Relaxed structures from a DFT study of these cases:
- bulk polar (Pca21) Hf0.5Zr0.5O2; ordered alloy, at -1% biaxial strain in its (001) plane
- bulk bcc Mo; stress-free
- a shorted capacitor of polar (Pca21) Hf0.5Zr0.5O2 (001) between Mo(110) electrodes; 8 cation planes thick, ordered alloy, at -1% biaxial strain, bcc Mo strained to fit the film, abrupt single-domain model

They can include metastable forms, forms that only their symmetry keeps from distorting, and reference structures, such as a clean host or a free molecule. Many lattices were held, and may come from another functional. Learned potentials proposed many of the starting structures, and made any amorphous part.

The film's bulk crystal (Hf0.5Zr0.5O2), relaxed in r2SCAN+rVV10 with the lattice of its (001) plane held:
{"group": "P2_1", "cell": {"a": 4.985, "b": 5.091, "c": 5.193, "beta": 90.02}, "sites": [["Hf", "2a", 0.2303, 0.5017, 0.0327], ["O", "2a", 0.0419, 0.2519, 0.7391], ["O", "2a", 0.0431, 0.7516, 0.765], ["O", "2a", 0.4227, 0.3698, 0.3698], ["O", "2a", 0.4286, 0.8644, 0.1293], ["Zr", "2a", 0.2327, 0.0005, 0.4677]]}

A periodic stack of film and electrode (24 Hf, 55 Mo, 96 O and 24 Zr atoms), relaxed in r2SCAN+rVV10 with its third lattice vector free:
199
Lattice="5.1929 0 0 0.0045 14.9542 0 -2.4253 -3.0301 31.9166" pbc="T T T"
O 3.355 10.949 0.628
O 3.395 5.924 0.676
O 0.791 6.508 0.735
O 0.736 11.519 0.69
O 3.376 0.98 0.807
O 0.792 1.528 0.755
O 3.976 8.509 1.107
O 1.346 8.973 1.092
O 4.02 3.53 1.191
O 1.412 3.963 1.201
O 3.949 13.488 1.181
O 1.336 13.949 1.206
Zr 2.742 9.934 2.437
Zr 2.744 -0.065 2.533
Hf 0.183 2.567 2.505
Zr 2.776 4.941 2.503
Hf 0.159 7.588 2.458
Hf 0.156 12.568 2.485
O 1.905 1.623 3.243
O 4.522 5.917 3.213
O 1.91 6.635 3.173
O 4.496 10.883 3.175
O 1.9 11.606 3.177
O 4.509 0.911 3.256
O 3.829 3.557 3.747
O 1.214 3.966 3.75
O 3.81 8.55 3.695
O 1.198 8.959 3.697
O 3.825 13.512 3.755
O 1.2 13.923 3.766
Hf -0.166 4.905 5.036
Zr 2.43 7.585 5.019
Hf -0.176 9.893 5.006
Hf -0.174 -0.081 5.063
Zr 2.432 2.599 5.061
Zr 2.419 12.562 5.053
O 3.273 0.879 5.737
O 3.272 5.868 5.697
O 0.677 6.607 5.722
O 3.272 10.846 5.692
O 0.663 11.585 5.73
O 0.673 1.616 5.759
O 3.978 3.546 6.307
O 1.356 3.968 6.305
O 3.978 8.527 6.274
O 1.357 8.955 6.272
O 3.969 13.502 6.317
O 1.356 13.931 6.32
Zr 2.766 -0.071 7.606
Hf 0.17 2.604 7.59
Zr 2.767 4.921 7.584
Hf 0.172 7.596 7.561
Zr 2.763 9.905 7.571
Hf 0.173 12.577 7.591
O 1.925 6.644 8.231
O 1.929 11.624 8.243
O 4.525 0.9 8.287
O 1.926 1.654 8.252
O 4.528 5.893 8.261
O 4.525 10.871 8.262
O 1.225 3.975 8.85
O 3.84 8.533 8.832
O 1.221 8.961 8.832
O 3.839 3.548 8.85
O 3.847 13.51 8.867
O 1.227 13.941 8.873
Hf -0.175 -0.087 10.145
Zr 2.429 2.59 10.134
Hf -0.17 4.903 10.115
Zr 2.432 7.585 10.113
Hf -0.167 9.896 10.112
Zr 2.428 12.571 10.148
O 3.258 0.86 10.788
O 0.655 1.636 10.792
O 3.265 5.857 10.771
O 0.665 6.618 10.787
O 3.263 10.836 10.767
O 0.662 11.606 10.806
O 1.346 -1.009 11.433
O 3.971 3.538 11.395
O 1.349 3.971 11.392
O 3.969 8.526 11.386
O 1.357 8.957 11.378
O 3.968 13.498 11.421
Hf 0.176 7.59 12.635
Zr 2.781 -0.066 12.701
Hf 0.174 2.593 12.658
Zr 2.772 4.906 12.658
Zr 2.772 9.911 12.662
Hf 0.189 12.579 12.687
O -0.62 0.852 13.304
O 1.961 1.694 13.264
O -0.655 5.874 13.317
O 1.933 6.645 13.282
O -0.623 10.829 13.294
O 1.967 11.658 13.294
O 3.848 3.524 13.94
O 1.226 3.985 13.942
O 3.862 8.507 13.947
O 1.241 8.953 13.92
O 1.255 -0.994 14.014
O 3.88 13.486 13.974
Hf -0.183 -0.079 15.232
Zr 2.39 2.63 15.2
Hf -0.203 4.896 15.188
Zr 2.429 7.536 15.171
Hf -0.17 9.861 15.167
Zr 2.434 12.592 15.239
O 3.201 0.848 15.689
O 0.622 1.68 15.738
O 3.265 10.815 15.732
O 3.201 5.79 15.768
O 0.644 11.629 15.772
O 0.623 6.611 15.85
O 3.907 -1.376 16.527
O 3.934 3.506 16.519
O 1.251 4.027 16.531
O 1.34 8.868 16.459
O 3.912 8.556 16.554
O 1.295 -1.065 16.678
Zr 2.74 0.084 17.702
Hf 0.174 2.587 17.7
Hf 0.144 7.576 17.682
Zr 2.685 9.922 17.696
Hf 0.041 12.455 17.678
Zr 2.787 4.754 17.789
O -0.478 0.721 18.048
O 2.123 2.002 18.012
O 0.77 10.634 18.145
O 3.334 11.773 18.173
O -1.13 6.187 18.252
O 1.458 6.233 18.603
Mo 2.135 2.239 20.144
Mo -0.335 0.715 20.164
Mo 0.732 10.273 20.166
Mo 3.197 11.744 20.237
Mo -0.785 3.517 20.347
Mo 1.509 4.87 20.303
Mo 1.362 7.637 20.281
Mo -1.158 6.24 20.372
Mo 3.647 8.967 20.352
Mo 0.259 -1.877 20.495
Mo 2.617 -0.548 20.478
Mo -1.169 -1.21 22.543
Mo 1.183 0.187 22.52
Mo -1.659 1.497 22.496
Mo 0.7 2.814 22.455
Mo 3.046 4.183 22.495
Mo 0.25 5.572 22.473
Mo 2.612 6.913 22.471
Mo -0.184 8.301 22.479
Mo 2.157 9.67 22.452
Mo -0.679 11.001 22.495
Mo 1.677 12.334 22.514
Mo 0.248 -1.9 24.714
Mo 2.587 -0.546 24.718
Mo -0.243 0.826 24.711
Mo 2.115 2.17 24.72
Mo -0.716 3.539 24.675
Mo 1.65 4.882 24.675
Mo -1.158 6.239 24.668
Mo 1.224 7.607 24.669
Mo -1.61 8.95 24.654
Mo 0.747 10.322 24.669
Mo 3.106 11.686 24.683
Mo -0.195 8.261 26.836
Mo -1.723 1.488 26.917
Mo 0.672 2.862 26.901
Mo 3.081 4.234 26.872
Mo 0.248 5.562 26.896
Mo 2.62 6.914 26.894
Mo 2.205 9.622 26.851
Mo -0.657 10.991 26.859
Mo 1.671 12.366 26.889
Mo -1.182 -1.186 26.968
Mo 1.13 0.099 26.974
Mo 0.787 10.181 28.894
Mo 1.924 2.235 28.99
Mo 1.275 7.645 29.027
Mo -1.957 11.697 28.962
Mo -0.398 0.948 29.102
Mo -0.929 3.549 29.077
Mo -1 6.39 29.1
Mo -1.644 8.916 29.111
Mo 0.443 -2.12 29.174
Mo 2.591 -0.739 29.209
Mo 1.687 4.747 29.151
O -1.763 5.102 30.514
O 0.815 6.151 30.528
O 1.165 1.034 30.553
O -1.557 0.29 30.73
O -1.771 10.418 30.65
O 0.789 11.244 30.688
Hf 2.556 6.891 31.831
Zr -0.053 9.598 31.843
Zr 0.059 -0.458 31.89
Hf 2.654 1.834 31.909
Zr -0.014 4.498 31.855
Hf 2.544 11.865 31.912
